Relaxed structures from a DFT study of Ir(cyclo[CCH2CH2CHCHCH2CH2CH])Cp adsorbed on Ir(111)

They can include metastable forms and reference structures, such as a clean host or a free molecule. Learned potentials proposed many of the starting structures, and made any amorphous part.

A slab (C13H16Ir151), relaxed in rev-vdW-DF2 with the first 100 atoms held:
180
Lattice="13.643 0 0 -6.8215 11.8152 0 0 0 30" pbc="T T F"
Ir 1.364 0.788 6
Ir 4.093 0.788 6
Ir 6.821 0.788 6
Ir 9.55 0.788 6
Ir 12.279 0.788 6
Ir 0 3.151 6
Ir 2.729 3.151 6
Ir 5.457 3.151 6
Ir 8.186 3.151 6
Ir 10.914 3.151 6
Ir -1.364 5.514 6
Ir 1.364 5.514 6
Ir 4.093 5.514 6
Ir 6.822 5.514 6
Ir 9.55 5.514 6
Ir -2.729 7.877 6
Ir 0 7.877 6
Ir 2.729 7.877 6
Ir 5.457 7.877 6
Ir 8.186 7.877 6
Ir -4.093 10.24 6
Ir -1.364 10.24 6
Ir 1.364 10.24 6
Ir 4.093 10.24 6
Ir 6.822 10.24 6
Ir 0 0 8.228
Ir 2.729 0 8.228
Ir 5.457 0 8.228
Ir 8.186 0 8.228
Ir 10.914 0 8.228
Ir -1.364 2.363 8.228
Ir 1.364 2.363 8.228
Ir 4.093 2.363 8.228
Ir 6.822 2.363 8.228
Ir 9.55 2.363 8.228
Ir -2.729 4.726 8.228
Ir 0 4.726 8.228
Ir 2.729 4.726 8.228
Ir 5.457 4.726 8.228
Ir 8.186 4.726 8.228
Ir -4.093 7.089 8.228
Ir -1.364 7.089 8.228
Ir 1.364 7.089 8.228
Ir 4.093 7.089 8.228
Ir 6.821 7.089 8.228
Ir -5.457 9.452 8.228
Ir -2.729 9.452 8.228
Ir 0 9.452 8.228
Ir 2.729 9.452 8.228
Ir 5.457 9.452 8.228
Ir 0 1.575 10.456
Ir 2.729 1.575 10.456
Ir 5.457 1.575 10.456
Ir 8.186 1.575 10.456
Ir 10.914 1.575 10.456
Ir -1.364 3.938 10.456
Ir 1.364 3.938 10.456
Ir 4.093 3.938 10.456
Ir 6.822 3.938 10.456
Ir 9.55 3.938 10.456
Ir -2.729 6.301 10.456
Ir 0 6.301 10.456
Ir 2.729 6.301 10.456
Ir 5.457 6.301 10.456
Ir 8.186 6.301 10.456
Ir -4.093 8.665 10.456
Ir -1.364 8.665 10.456
Ir 1.364 8.665 10.456
Ir 4.093 8.665 10.456
Ir 6.821 8.665 10.456
Ir -5.457 11.027 10.456
Ir -2.729 11.027 10.456
Ir 0 11.027 10.456
Ir 2.729 11.027 10.456
Ir 5.457 11.027 10.456
Ir 1.364 0.788 12.684
Ir 4.093 0.788 12.684
Ir 6.821 0.788 12.684
Ir 9.55 0.788 12.684
Ir 12.279 0.788 12.684
Ir 0 3.151 12.684
Ir 2.729 3.151 12.684
Ir 5.457 3.151 12.684
Ir 8.186 3.151 12.684
Ir 10.914 3.151 12.684
Ir -1.364 5.514 12.684
Ir 1.364 5.514 12.684
Ir 4.093 5.514 12.684
Ir 6.822 5.514 12.684
Ir 9.55 5.514 12.684
Ir -2.729 7.877 12.684
Ir 0 7.877 12.684
Ir 2.729 7.877 12.684
Ir 5.457 7.877 12.684
Ir 8.186 7.877 12.684
Ir -4.093 10.24 12.684
Ir -1.364 10.24 12.684
Ir 1.364 10.24 12.684
Ir 4.093 10.24 12.684
Ir 6.822 10.24 12.684
Ir 0.002 0.004 14.903
Ir 2.726 0.004 14.899
Ir 8.19 0.003 14.893
Ir 10.924 0.004 14.898
Ir -1.352 2.376 14.911
Ir 1.367 2.388 14.921
Ir 4.087 2.362 14.887
Ir 6.823 2.365 14.9
Ir 9.561 2.369 14.897
Ir -2.707 4.724 14.915
Ir 0.015 4.731 14.943
Ir 2.723 4.732 14.91
Ir 5.451 4.74 14.915
Ir 8.187 4.729 14.905
Ir -1.354 7.084 14.915
Ir 1.332 7.082 14.895
Ir 4.096 7.08 14.912
Ir 6.794 7.072 14.927
Ir 9.551 7.084 14.912
Ir -2.731 9.447 14.896
Ir 0.002 9.447 14.893
Ir 5.461 9.447 14.897
Ir 8.183 9.445 14.904
Ir 2.729 9.451 14.898
Ir -1.364 11.811 14.891
Ir 2.716 6.378 17.046
Ir 0.008 1.549 17.078
Ir 2.743 1.55 17.078
Ir 5.462 1.556 17.066
Ir 8.192 1.574 17.08
Ir 10.912 1.573 17.085
Ir 4.137 3.852 17.064
Ir 6.84 3.939 17.081
Ir 9.552 3.93 17.084
Ir -2.77 6.324 17.068
Ir 8.182 6.295 17.089
Ir -4.095 8.674 17.085
Ir -1.373 8.702 17.074
Ir 1.371 8.694 17.064
Ir 4.098 8.697 17.076
Ir 6.816 8.671 17.093
Ir -5.46 11.016 17.086
Ir -2.729 11.023 17.085
Ir 0.003 11.034 17.082
Ir 2.729 11.043 17.082
Ir 5.461 11.029 17.086
Ir -1.338 3.912 17.176
Ir 1.403 3.903 17.304
Ir 0.005 6.356 17.275
Ir 5.436 6.313 17.407
C -0.77 4.304 19.197
Ir 3.392 5.16 19.178
C -0.859 5.789 19.23
H 6.566 3.716 19.443
C 0.712 4.016 19.351
C 5.225 6.337 19.426
C 0.445 6.367 19.423
H -1.792 6.303 19.489
H 3.642 7.829 19.573
H -1.464 3.741 19.839
H 7.301 5.912 19.808
H 0.575 7.388 19.791
H 0.962 3.078 19.86
C 1.371 5.271 19.889
H 4.454 2.753 20.081
C 4.108 6.973 20.083
C 6.11 4.185 20.345
C 6.321 5.701 20.267
C 4.656 3.785 20.393
H 1.403 5.301 20.994
H 6.655 3.748 21.204
C 3.693 4.408 21.225
H 6.337 6.164 21.267
H 2.836 3.784 21.499
C 3.916 6.954 21.589
H 2.915 7.369 21.784
H 4.628 7.643 22.08
C 4.006 5.536 22.208
H 5.004 5.367 22.643
H 3.301 5.473 23.05

A slab (C13H16Ir151), relaxed in rev-vdW-DF2 with the first 100 atoms held:
180
Lattice="13.643 0 0 -6.8215 11.8152 0 0 0 30" pbc="T T F"
Ir 1.364 0.788 6
Ir 4.093 0.788 6
Ir 6.821 0.788 6
Ir 9.55 0.788 6
Ir 12.279 0.788 6
Ir 0 3.151 6
Ir 2.729 3.151 6
Ir 5.457 3.151 6
Ir 8.186 3.151 6
Ir 10.914 3.151 6
Ir -1.364 5.514 6
Ir 1.364 5.514 6
Ir 4.093 5.514 6
Ir 6.822 5.514 6
Ir 9.55 5.514 6
Ir -2.729 7.877 6
Ir 0 7.877 6
Ir 2.729 7.877 6
Ir 5.457 7.877 6
Ir 8.186 7.877 6
Ir -4.093 10.24 6
Ir -1.364 10.24 6
Ir 1.364 10.24 6
Ir 4.093 10.24 6
Ir 6.822 10.24 6
Ir 0 0 8.228
Ir 2.729 0 8.228
Ir 5.457 0 8.228
Ir 8.186 0 8.228
Ir 10.914 0 8.228
Ir -1.364 2.363 8.228
Ir 1.364 2.363 8.228
Ir 4.093 2.363 8.228
Ir 6.822 2.363 8.228
Ir 9.55 2.363 8.228
Ir -2.729 4.726 8.228
Ir 0 4.726 8.228
Ir 2.729 4.726 8.228
Ir 5.457 4.726 8.228
Ir 8.186 4.726 8.228
Ir -4.093 7.089 8.228
Ir -1.364 7.089 8.228
Ir 1.364 7.089 8.228
Ir 4.093 7.089 8.228
Ir 6.821 7.089 8.228
Ir -5.457 9.452 8.228
Ir -2.729 9.452 8.228
Ir 0 9.452 8.228
Ir 2.729 9.452 8.228
Ir 5.457 9.452 8.228
Ir 0 1.575 10.456
Ir 2.729 1.575 10.456
Ir 5.457 1.575 10.456
Ir 8.186 1.575 10.456
Ir 10.914 1.575 10.456
Ir -1.364 3.938 10.456
Ir 1.364 3.938 10.456
Ir 4.093 3.938 10.456
Ir 6.822 3.938 10.456
Ir 9.55 3.938 10.456
Ir -2.729 6.301 10.456
Ir 0 6.301 10.456
Ir 2.729 6.301 10.456
Ir 5.457 6.301 10.456
Ir 8.186 6.301 10.456
Ir -4.093 8.665 10.456
Ir -1.364 8.665 10.456
Ir 1.364 8.665 10.456
Ir 4.093 8.665 10.456
Ir 6.821 8.665 10.456
Ir -5.457 11.027 10.456
Ir -2.729 11.027 10.456
Ir 0 11.027 10.456
Ir 2.729 11.027 10.456
Ir 5.457 11.027 10.456
Ir 1.364 0.788 12.684
Ir 4.093 0.788 12.684
Ir 6.821 0.788 12.684
Ir 9.55 0.788 12.684
Ir 12.279 0.788 12.684
Ir 0 3.151 12.684
Ir 2.729 3.151 12.684
Ir 5.457 3.151 12.684
Ir 8.186 3.151 12.684
Ir 10.914 3.151 12.684
Ir -1.364 5.514 12.684
Ir 1.364 5.514 12.684
Ir 4.093 5.514 12.684
Ir 6.822 5.514 12.684
Ir 9.55 5.514 12.684
Ir -2.729 7.877 12.684
Ir 0 7.877 12.684
Ir 2.729 7.877 12.684
Ir 5.457 7.877 12.684
Ir 8.186 7.877 12.684
Ir -4.093 10.24 12.684
Ir -1.364 10.24 12.684
Ir 1.364 10.24 12.684
Ir 4.093 10.24 12.684
Ir 6.822 10.24 12.684
Ir 0.001 0 14.893
Ir 2.732 0 14.894
Ir 5.466 0.009 14.915
Ir 8.171 0.007 14.921
Ir 10.907 0.003 14.897
Ir 6.82 2.345 14.929
Ir -1.367 2.368 14.898
Ir 1.369 2.369 14.894
Ir 4.09 2.371 14.917
Ir 9.531 2.355 14.925
Ir -2.724 4.727 14.896
Ir 0.009 4.729 14.899
Ir 2.748 4.74 14.928
Ir 5.46 4.726 14.905
Ir 8.189 4.736 14.879
Ir -1.356 7.096 14.899
Ir 1.373 7.086 14.912
Ir 4.101 7.077 14.921
Ir 6.802 7.076 14.927
Ir 9.548 7.088 14.899
Ir 5.46 9.447 14.894
Ir 8.184 9.447 14.902
Ir -2.723 9.452 14.895
Ir 0 9.463 14.907
Ir 2.725 9.45 14.907
Ir 5.422 1.545 17.139
Ir -0.006 1.578 17.084
Ir 2.703 1.558 17.073
Ir 10.941 1.578 17.077
Ir -1.359 3.945 17.085
Ir 1.347 3.939 17.081
Ir 4.03 3.887 17.107
Ir 6.884 3.947 17.063
Ir 9.571 3.975 17.067
Ir -2.722 6.311 17.089
Ir -0.008 6.301 17.082
Ir 8.212 6.315 17.081
Ir -4.094 8.662 17.084
Ir -1.367 8.665 17.084
Ir 1.356 8.674 17.073
Ir 4.108 8.704 17.066
Ir 6.822 8.668 17.088
Ir -5.466 11.024 17.084
Ir -2.765 10.996 17.07
Ir 2.758 11.011 17.07
Ir 5.467 11.044 17.083
Ir 2.723 6.316 17.193
Ir -0.017 11.03 17.186
Ir 8.227 1.627 17.291
Ir 5.455 6.318 17.335
C 6.725 0.039 19.185
C 5.712 1.168 19.22
Ir 5.535 4.34 19.164
C 3.277 6.546 19.248
C 8.04 0.724 19.285
C 4.765 6.317 19.272
C 7.851 2.138 19.436
H 3.125 7.634 19.417
H 8.945 0.196 19.596
H 2.287 3.768 19.639
H 4.744 0.915 19.669
C 6.401 2.41 19.77
H 8.643 2.788 19.815
H -0.272 10.984 19.835
H 1.34 5.959 19.987
H 6.582 7.025 20.21
C 2.395 5.829 20.278
C 5.501 6.997 20.414
C 2.665 4.35 20.506
H 5.159 8.041 20.547
C 4.083 3.914 20.761
H 6.323 2.416 20.878
H 4.141 2.831 20.922
H 2.505 6.373 21.234
C 5.186 4.655 21.291
H 2.049 4.011 21.362
C 5.224 6.136 21.669
H 5.931 4.052 21.822
H 4.286 6.44 22.156
H 6.024 6.294 22.407

A slab (C13H16Ir151), relaxed in rev-vdW-DF2 with the first 100 atoms held:
180
Lattice="13.643 0 0 -6.8215 11.8152 0 0 0 30" pbc="T T F"
Ir 1.364 0.788 6
Ir 4.093 0.788 6
Ir 6.821 0.788 6
Ir 9.55 0.788 6
Ir 12.279 0.788 6
Ir 0 3.151 6
Ir 2.729 3.151 6
Ir 5.457 3.151 6
Ir 8.186 3.151 6
Ir 10.914 3.151 6
Ir -1.364 5.514 6
Ir 1.364 5.514 6
Ir 4.093 5.514 6
Ir 6.822 5.514 6
Ir 9.55 5.514 6
Ir -2.729 7.877 6
Ir 0 7.877 6
Ir 2.729 7.877 6
Ir 5.457 7.877 6
Ir 8.186 7.877 6
Ir -4.093 10.24 6
Ir -1.364 10.24 6
Ir 1.364 10.24 6
Ir 4.093 10.24 6
Ir 6.822 10.24 6
Ir 0 0 8.228
Ir 2.729 0 8.228
Ir 5.457 0 8.228
Ir 8.186 0 8.228
Ir 10.914 0 8.228
Ir -1.364 2.363 8.228
Ir 1.364 2.363 8.228
Ir 4.093 2.363 8.228
Ir 6.822 2.363 8.228
Ir 9.55 2.363 8.228
Ir -2.729 4.726 8.228
Ir 0 4.726 8.228
Ir 2.729 4.726 8.228
Ir 5.457 4.726 8.228
Ir 8.186 4.726 8.228
Ir -4.093 7.089 8.228
Ir -1.364 7.089 8.228
Ir 1.364 7.089 8.228
Ir 4.093 7.089 8.228
Ir 6.821 7.089 8.228
Ir -5.457 9.452 8.228
Ir -2.729 9.452 8.228
Ir 0 9.452 8.228
Ir 2.729 9.452 8.228
Ir 5.457 9.452 8.228
Ir 0 1.575 10.456
Ir 2.729 1.575 10.456
Ir 5.457 1.575 10.456
Ir 8.186 1.575 10.456
Ir 10.914 1.575 10.456
Ir -1.364 3.938 10.456
Ir 1.364 3.938 10.456
Ir 4.093 3.938 10.456
Ir 6.822 3.938 10.456
Ir 9.55 3.938 10.456
Ir -2.729 6.301 10.456
Ir 0 6.301 10.456
Ir 2.729 6.301 10.456
Ir 5.457 6.301 10.456
Ir 8.186 6.301 10.456
Ir -4.093 8.665 10.456
Ir -1.364 8.665 10.456
Ir 1.364 8.665 10.456
Ir 4.093 8.665 10.456
Ir 6.821 8.665 10.456
Ir -5.457 11.027 10.456
Ir -2.729 11.027 10.456
Ir 0 11.027 10.456
Ir 2.729 11.027 10.456
Ir 5.457 11.027 10.456
Ir 1.364 0.788 12.684
Ir 4.093 0.788 12.684
Ir 6.821 0.788 12.684
Ir 9.55 0.788 12.684
Ir 12.279 0.788 12.684
Ir 0 3.151 12.684
Ir 2.729 3.151 12.684
Ir 5.457 3.151 12.684
Ir 8.186 3.151 12.684
Ir 10.914 3.151 12.684
Ir -1.364 5.514 12.684
Ir 1.364 5.514 12.684
Ir 4.093 5.514 12.684
Ir 6.822 5.514 12.684
Ir 9.55 5.514 12.684
Ir -2.729 7.877 12.684
Ir 0 7.877 12.684
Ir 2.729 7.877 12.684
Ir 5.457 7.877 12.684
Ir 8.186 7.877 12.684
Ir -4.093 10.24 12.684
Ir -1.364 10.24 12.684
Ir 1.364 10.24 12.684
Ir 4.093 10.24 12.684
Ir 6.822 10.24 12.684
Ir 0.003 0.001 14.895
Ir 4.102 2.349 14.902
Ir -1.363 2.361 14.892
Ir 1.376 2.355 14.906
Ir 6.828 2.353 14.896
Ir 9.548 2.358 14.9
Ir -2.727 4.729 14.893
Ir 0.002 4.733 14.901
Ir 2.731 4.723 14.894
Ir 5.462 4.719 14.892
Ir 8.191 4.723 14.895
Ir -4.085 7.095 14.894
Ir -1.356 7.097 14.896
Ir 1.365 7.108 14.912
Ir 4.096 7.093 14.89
Ir 6.826 7.089 14.892
Ir 2.706 9.447 14.924
Ir -5.447 9.453 14.896
Ir -2.718 9.488 14.938
Ir 5.457 9.454 14.898
Ir -4.083 11.807 14.912
Ir -1.361 11.804 14.934
Ir 1.345 11.791 14.933
Ir 4.087 11.812 14.902
Ir -0.007 9.457 14.966
Ir -0.016 1.576 17.079
Ir 2.681 1.599 17.071
Ir 5.478 1.615 17.094
Ir 8.219 1.595 17.074
Ir 10.923 1.584 17.086
Ir -1.37 3.934 17.08
Ir 1.368 3.932 17.078
Ir 9.558 3.943 17.082
Ir 4.096 3.956 17.07
Ir 6.835 3.959 17.073
Ir -2.736 6.285 17.082
Ir -0.007 6.276 17.07
Ir 2.751 6.27 17.059
Ir 5.476 6.294 17.075
Ir 8.185 6.301 17.081
Ir -4.117 8.646 17.085
Ir -1.453 8.622 17.098
Ir 4.141 8.668 17.077
Ir 6.826 8.657 17.083
Ir -5.497 11.015 17.074
Ir 2.752 11.041 17.085
Ir 5.459 11.031 17.085
Ir 1.489 8.608 17.281
Ir -2.778 11.012 17.307
Ir 0.015 11.105 17.328
C 5.328 1.2 19.129
C 4.016 0.497 19.156
C 6.353 0.115 19.335
C 1.755 8.489 19.34
Ir -0.251 9.096 19.255
H 3.078 1.026 19.385
H 2.696 6.545 19.396
H 0.557 5.677 19.461
C -2.61 10.919 19.489
H 2 10.633 19.605
H 5.42 2.119 19.725
H 7.289 0.44 19.801
H -3.408 10.305 19.912
C 2.026 7.166 20.036
C -1.194 10.791 19.998
H -1.443 6.799 20.145
C 1.685 9.703 20.099
C 0.726 6.384 20.297
C -0.492 7.273 20.412
H 2.596 7.346 20.962
H -1.169 10.843 21.102
H 0.826 5.756 21.203
C -0.528 8.395 21.289
H -1.518 8.696 21.646
C 1.649 9.746 21.612
H 1.365 10.773 21.895
H 2.659 9.589 22.034
C 0.636 8.749 22.221
H 1.145 7.82 22.52
H 0.229 9.178 23.148
